Relaxed point defects in AgPtBiS2 (Cmc21)

Each is one defect in a periodic cell, named by the atoms that it adds and removes. Nearby atoms may have rearranged, and its site needn't be the most stable one. Unless it was free, the lattice is the bulk crystal's, which may come from another functional.

One S vacancy (Ag12Bi12Pt12S23), relaxed in r2SCAN:
59
Lattice="12.1021 0 0 -6.0511 -8.5923 -6.3795 -24.2042 17.1846 0" pbc="T T T"
Ag -6.051 -7.811 -6.361
Ag -1.982 -7.841 -6.357
Ag 1.982 -7.841 -6.357
Ag -12.102 0.739 -6.352
Bi -14.104 3.977 -5.767
Bi -10.1 3.977 -5.767
Bi -8.037 -4.581 -5.72
Bi -4.065 -4.581 -5.72
Bi 0 -4.561 -5.744
Bi -18.153 4.042 -5.736
S -2.07 -2.036 -4.212
S 2.07 -2.036 -4.212
S -12.102 6.526 -4.221
S -20.191 6.557 -4.211
S -16.116 6.557 -4.211
S -8.014 1.559 -4.052
S -4.088 1.559 -4.052
S -12.102 1.57 -3.961
S -22.227 10.151 -3.972
S -14.08 10.151 -3.972
S -18.153 10.231 -3.944
Pt -10.065 2.883 -3.294
Pt -6.051 2.942 -3.281
Pt -2.037 2.883 -3.294
Pt -24.204 11.533 -3.285
Ag 0 -0.807 -3.206
Ag -18.153 7.841 -3.222
Pt -20.108 11.543 -3.24
Pt -16.198 11.543 -3.24
Ag -14.077 7.823 -3.131
Ag -10.128 7.823 -3.131
Ag -3.829 -0.592 -2.98
Ag 3.829 -0.592 -2.98
Bi -18.153 13.46 -2.763
Bi -12.102 4.522 -2.592
Bi -8.082 4.569 -2.547
Bi -4.021 4.569 -2.547
Bi -22.158 13.147 -2.546
Bi -14.148 13.147 -2.546
S 6.051 2.062 -1.056
S -16.162 10.609 -1.062
S -8.043 10.609 -1.062
S -12.102 10.675 -1.056
S -2.044 2.026 -1.036
S 2.044 2.026 -1.036
S -6.051 6.999 -0.796
S -20.149 15.561 -0.772
S -16.157 15.561 -0.772
S -12.102 15.608 -0.777
S -10.147 6.971 -0.721
S -1.955 6.971 -0.721
Pt 0 5.624 -0.134
Pt -8.09 5.651 -0.064
Pt -4.012 5.651 -0.064
Ag -10.1 9.37 -0.11
Ag -2.003 9.37 -0.11
Pt -18.153 14.188 -0.109
Pt -14.128 14.237 -0.076
Pt -10.076 14.237 -0.076
